Relaxed structures: P63/mmc Ta3AlC2(0001) on P63/mmc Ta2AlC(0001)

7 cells of Ta3AlC2(0001) on 7 of Ta2AlC(0001), with [4-510] along [5-4-10]; the film is strained by −0.4% and −0.4% in the plane and +0.6% along its normal. The learned potential PET-MAD placed the film on the substrate, for up to three pairs of terminations. DFT then relaxed up to 6 Å on each side of the interface, with the rest of the substrate held and the rest of the film rigid, and the same atoms of each slab alone.

The interface (28 Al, 42 C and 70 Ta atoms), relaxed in r2SCAN+rVV10:
140
Lattice="-1.5339 7.9705 0 -6.1357 -5.3137 0 0 0 44.8" pbc="T T F"
Al -6.135 -3.548 6.816
Al -4.601 -0.891 6.816
Al -1.534 -0.891 6.816
Al -6.135 1.766 6.816
Al -3.067 1.766 6.816
Al -4.601 4.423 6.816
Al -1.534 4.423 6.816
Ta -6.137 -1.77 9.042
Ta -3.069 -1.77 9.042
Ta -4.603 0.887 9.042
Ta -1.535 0.887 9.042
Ta -6.137 3.543 9.042
Ta -3.069 3.543 9.042
Ta -1.535 6.2 9.042
C -4.601 -2.657 10.294
C -6.135 0 10.294
C -3.067 0 10.294
C 0.001 0 10.294
C -4.601 2.657 10.294
C -1.533 2.657 10.294
C -3.067 5.314 10.294
Ta -6.136 -3.542 11.562
Ta -4.602 -0.886 11.562
Ta -1.534 -0.886 11.562
Ta -6.136 1.771 11.562
Ta -3.068 1.771 11.562
Ta -4.602 4.428 11.562
Ta -1.534 4.428 11.562
Al -6.136 -1.771 13.781
Al -3.068 -1.771 13.781
Al -4.602 0.886 13.781
Al -1.534 0.886 13.781
Al -6.136 3.542 13.781
Al -3.068 3.542 13.781
Al -1.534 6.199 13.781
Ta -6.143 -3.541 15.999
Ta -4.607 -0.876 16.004
Ta -1.537 -0.901 16.02
Ta -6.127 1.761 15.998
Ta -3.05 1.763 16.014
Ta -4.594 4.432 15.997
Ta -1.533 4.425 16.03
C -4.636 -2.663 17.229
C -7.642 2.628 17.225
C -4.582 2.693 17.229
C -6.118 0.033 17.293
C -3.062 0.006 17.293
C -1.509 2.639 17.295
C -3.101 5.311 17.295
Ta -3.182 -1.782 18.501
Ta -6.14 -1.726 18.55
Ta -1.436 0.818 18.515
Ta -4.564 1.001 18.507
Ta -6.129 3.542 18.485
Ta -3.026 3.543 18.553
Ta -1.56 6.17 18.557
Ta -5.256 -2.843 21.025
Ta -7.216 2.182 21.029
Ta -4.438 3.275 21.036
Ta -1.542 4.413 21.021
Ta -2.316 -1.623 21.08
Ta -4.859 0.123 21.072
Ta -2.073 1.437 21.09
C -4.133 -1.441 22.325
C -1.314 -0.227 22.331
C -6.586 0.488 22.313
C -3.781 1.608 22.327
C -0.887 2.767 22.307
C -6.139 3.526 22.35
C -3.288 4.663 22.314
Ta -5.918 -1.171 23.632
Ta -0.226 1.127 23.627
Ta -5.484 1.872 23.63
Ta -2.647 3.022 23.637
Ta -5.038 4.918 23.626
Ta -2.186 6.066 23.633
Ta -3.074 -0.02 23.651
C -1.537 4.41 24.95
C -5.26 -2.8 24.954
C -2.407 -1.66 24.953
C -4.828 0.231 24.952
C -1.979 1.378 24.953
C -7.238 2.139 24.955
C -4.388 3.27 24.953
Ta -4.164 -1.41 26.215
Ta -1.316 -0.271 26.215
Ta -6.575 0.488 26.215
Ta -3.726 1.626 26.215
Ta -0.877 2.765 26.215
Ta -6.136 3.524 26.215
Ta -3.288 4.663 26.215
Al -5.914 -1.157 28.446
Al -3.065 -0.018 28.446
Al -0.216 1.12 28.446
Al -5.475 1.879 28.446
Al -2.627 3.018 28.446
Al -5.037 4.916 28.446
Al -2.188 6.054 28.446
Ta -4.16 -1.41 30.675
Ta -1.311 -0.272 30.675
Ta -6.57 0.487 30.675
Ta -3.721 1.626 30.675
Ta -0.873 2.765 30.675
Ta -6.132 3.524 30.675
Ta -3.283 4.663 30.675
C -5.255 -2.802 31.953
C -2.407 -1.663 31.953
C -4.817 0.234 31.953
C -1.968 1.373 31.953
C -7.228 2.132 31.953
C -4.379 3.271 31.953
C -1.53 4.409 31.953
Ta -5.913 -1.157 33.264
Ta -3.064 -0.019 33.264
Ta -0.215 1.12 33.264
Ta -5.474 1.879 33.264
Ta -2.626 3.018 33.264
Ta -5.036 4.915 33.264
Ta -2.187 6.054 33.264
C -4.16 -1.412 34.578
C -1.311 -0.273 34.578
C -6.57 0.486 34.578
C -3.721 1.625 34.578
C -0.873 2.763 34.578
C -6.132 3.523 34.578
C -3.283 4.661 34.578
Ta -5.257 -2.804 35.831
Ta -2.408 -1.665 35.831
Ta -4.819 0.232 35.831
Ta -1.97 1.371 35.831
Ta -7.229 2.13 35.831
Ta -4.38 3.269 35.831
Ta -1.532 4.407 35.831
Al -6.342 -4.192 38.031
Al -5.904 -1.156 38.031
Al -3.055 -0.017 38.031
Al -5.465 1.881 38.031
Al -2.617 3.019 38.031
Al -5.027 4.917 38.031
Al -2.179 6.056 38.031

The strained slab of P63/mmc Ta3AlC2(0001) alone (14 Al, 28 C and 42 Ta atoms), relaxed in r2SCAN+rVV10:
84
Lattice="-1.5339 7.9705 0 -6.1357 -5.3137 0 0 0 30.24" pbc="T T F"
Ta -5.269 -2.8 6.666
Ta -2.42 -1.661 6.666
Ta -4.831 0.237 6.667
Ta -1.982 1.376 6.666
Ta -7.242 2.135 6.667
Ta -4.393 3.273 6.666
Ta -1.544 4.412 6.666
C -4.171 -1.403 7.874
C -1.322 -0.265 7.874
C -6.581 0.494 7.874
C -3.733 1.633 7.874
C -0.884 2.772 7.874
C -6.143 3.531 7.874
C -3.294 4.669 7.874
Ta -5.921 -1.153 9.185
Ta -3.073 -0.014 9.185
Ta -0.224 1.125 9.185
Ta -5.483 1.884 9.185
Ta -2.635 3.022 9.185
Ta -5.045 4.92 9.185
Ta -2.197 6.059 9.185
C -5.261 -2.796 10.523
C -2.412 -1.657 10.523
C -4.822 0.241 10.523
C -1.974 1.379 10.523
C -7.233 2.138 10.522
C -4.384 3.277 10.523
C -1.535 4.416 10.522
Ta -4.159 -1.401 11.789
Ta -1.31 -0.262 11.789
Ta -6.57 0.497 11.789
Ta -3.721 1.636 11.789
Ta -0.872 2.774 11.789
Ta -6.131 3.533 11.789
Ta -3.283 4.672 11.789
Al -6.347 -4.184 14.02
Al -5.908 -1.148 14.02
Al -3.06 -0.009 14.02
Al -5.47 1.889 14.02
Al -2.621 3.027 14.02
Al -5.032 4.925 14.02
Al -2.183 6.064 14.02
Ta -4.154 -1.401 16.249
Ta -1.306 -0.262 16.249
Ta -6.565 0.497 16.249
Ta -3.716 1.635 16.249
Ta -0.867 2.774 16.249
Ta -6.127 3.533 16.249
Ta -3.278 4.672 16.249
C -5.25 -2.793 17.527
C -2.402 -1.654 17.527
C -4.812 0.244 17.527
C -1.963 1.382 17.527
C -7.223 2.141 17.527
C -4.374 3.28 17.527
C -1.525 4.419 17.527
Ta -6.346 -4.184 18.838
Ta -5.908 -1.148 18.838
Ta -3.059 -0.009 18.838
Ta -5.469 1.888 18.838
Ta -2.621 3.027 18.838
Ta -5.031 4.925 18.838
Ta -2.182 6.063 18.838
C -4.154 -1.402 20.152
C -1.306 -0.264 20.152
C -6.565 0.495 20.152
C -3.716 1.634 20.152
C -0.867 2.773 20.152
C -6.127 3.532 20.152
C -3.278 4.67 20.152
Ta -5.252 -2.795 21.405
Ta -2.403 -1.656 21.405
Ta -4.813 0.242 21.405
Ta -1.965 1.38 21.405
Ta -7.224 2.139 21.405
Ta -4.375 3.278 21.405
Ta -1.526 4.417 21.405
Al -6.337 -4.183 23.605
Al -5.899 -1.146 23.605
Al -3.05 -0.008 23.605
Al -5.46 1.89 23.605
Al -2.611 3.029 23.605
Al -5.022 4.926 23.605
Al -2.173 6.065 23.605

The interface (28 Al, 42 C and 70 Ta atoms), relaxed in r2SCAN+rVV10:
140
Lattice="-1.5339 7.9705 0 -6.1357 -5.3137 0 0 0 44.8" pbc="T T F"
Ta -6.131 -3.541 6.881
Ta -4.597 -0.884 6.881
Ta -1.529 -0.884 6.881
Ta -6.131 1.773 6.881
Ta -3.063 1.773 6.881
Ta -4.597 4.43 6.881
Ta -1.53 4.43 6.881
C -4.596 -2.656 8.163
C -6.13 0 8.163
C -3.062 0 8.163
C -7.664 2.657 8.163
C -4.596 2.657 8.163
C -1.529 2.657 8.163
C -3.062 5.314 8.163
Ta -6.132 -1.77 9.424
Ta -3.064 -1.77 9.424
Ta -4.598 0.886 9.424
Ta -1.53 0.886 9.424
Ta -6.132 3.543 9.424
Ta -3.064 3.543 9.424
Ta -1.53 6.2 9.424
Al -6.136 -3.542 11.631
Al -4.602 -0.886 11.631
Al -1.534 -0.886 11.631
Al -6.136 1.771 11.631
Al -3.068 1.771 11.631
Al -4.602 4.428 11.631
Al -1.534 4.428 11.631
Ta -4.584 0.896 13.85
Ta -6.133 -1.776 13.868
Ta -3.061 -1.76 13.861
Ta -1.533 0.905 13.875
Ta -6.128 3.555 13.851
Ta -3.045 3.555 13.87
Ta -1.532 6.203 13.853
C -4.59 -2.692 15.122
C -6.11 -0.01 15.079
C -3.088 0.011 15.12
C -4.602 2.672 15.09
C -3.034 5.326 15.121
C -1.542 7.952 15.087
C -1.525 2.65 15.195
Ta -6.133 1.749 16.299
Ta -6.1 -3.625 16.385
Ta -4.607 -0.954 16.36
Ta -1.579 -0.863 16.364
Ta -3.13 1.771 16.385
Ta -4.532 4.429 16.36
Ta -1.473 4.452 16.388
Al -5.208 0.429 18.64
Al -5.448 3.247 18.633
Al -1.621 6.924 18.633
Al -6.13 -2.161 18.683
Al -3.077 -1.774 18.661
Al -1.865 1.072 18.685
Al -2.734 3.755 18.687
Ta -5.316 -4.553 20.944
Ta -4.355 1.55 20.949
Ta -1.095 5.636 20.947
Ta -4.799 -1.476 20.96
Ta -1.947 -0.432 20.96
Ta -1.541 2.65 21.001
Ta -4.005 4.541 20.965
C -4.199 -3.169 22.215
C -6.558 -1.277 22.235
C -3.71 -0.108 22.216
C -0.893 0.995 22.238
C -6.139 1.763 22.174
C -3.294 2.919 22.24
C -2.841 5.912 22.219
Ta -5.916 -2.918 23.531
Ta -3.069 -1.778 23.519
Ta -5.475 0.125 23.524
Ta -2.632 1.258 23.537
Ta -5.05 3.157 23.527
Ta -2.192 4.294 23.537
Ta -1.752 7.324 23.526
C -4.817 -1.518 24.845
C -1.969 -0.388 24.845
C -7.226 0.374 24.848
C -4.384 1.52 24.848
C -6.794 3.409 24.848
C -3.948 4.551 24.845
C -1.533 2.653 24.851
Ta -4.16 -3.164 26.118
Ta -6.57 -1.267 26.118
Ta -3.722 -0.128 26.118
Ta -0.873 1.011 26.118
Ta -6.132 1.77 26.118
Ta -3.283 2.908 26.118
Ta -2.845 5.945 26.118
Al -5.909 -2.911 28.349
Al -3.06 -1.773 28.349
Al -5.471 0.125 28.349
Al -2.622 1.264 28.349
Al -5.032 3.161 28.349
Al -2.184 4.3 28.349
Al -1.746 7.336 28.349
Ta -4.155 -3.164 30.578
Ta -6.566 -1.267 30.578
Ta -3.717 -0.128 30.578
Ta -0.868 1.011 30.578
Ta -6.127 1.77 30.578
Ta -3.279 2.908 30.578
Ta -2.84 5.945 30.578
C -4.813 -1.52 31.856
C -1.964 -0.381 31.856
C -7.223 0.378 31.856
C -4.374 1.516 31.856
C -1.526 2.655 31.856
C -6.785 3.414 31.856
C -3.936 4.553 31.856
Ta -5.908 -2.911 33.167
Ta -3.059 -1.773 33.167
Ta -5.47 0.125 33.167
Ta -2.621 1.264 33.167
Ta -5.032 3.161 33.167
Ta -2.183 4.3 33.167
Ta -1.745 7.336 33.167
C -4.155 -3.166 34.481
C -6.565 -1.268 34.481
C -3.717 -0.129 34.481
C -0.868 1.009 34.481
C -6.127 1.768 34.481
C -3.278 2.907 34.481
C -2.84 5.943 34.481
Ta -4.814 -1.522 35.734
Ta -1.965 -0.383 35.734
Ta -7.224 0.376 35.734
Ta -4.376 1.515 35.734
Ta -1.527 2.653 35.734
Ta -6.786 3.412 35.734
Ta -3.938 4.551 35.734
Al -5.899 -2.91 37.934
Al -3.05 -1.771 37.934
Al -5.461 0.126 37.934
Al -2.612 1.265 37.934
Al -5.023 3.163 37.934
Al -2.174 4.301 37.934
Al -1.736 7.338 37.934
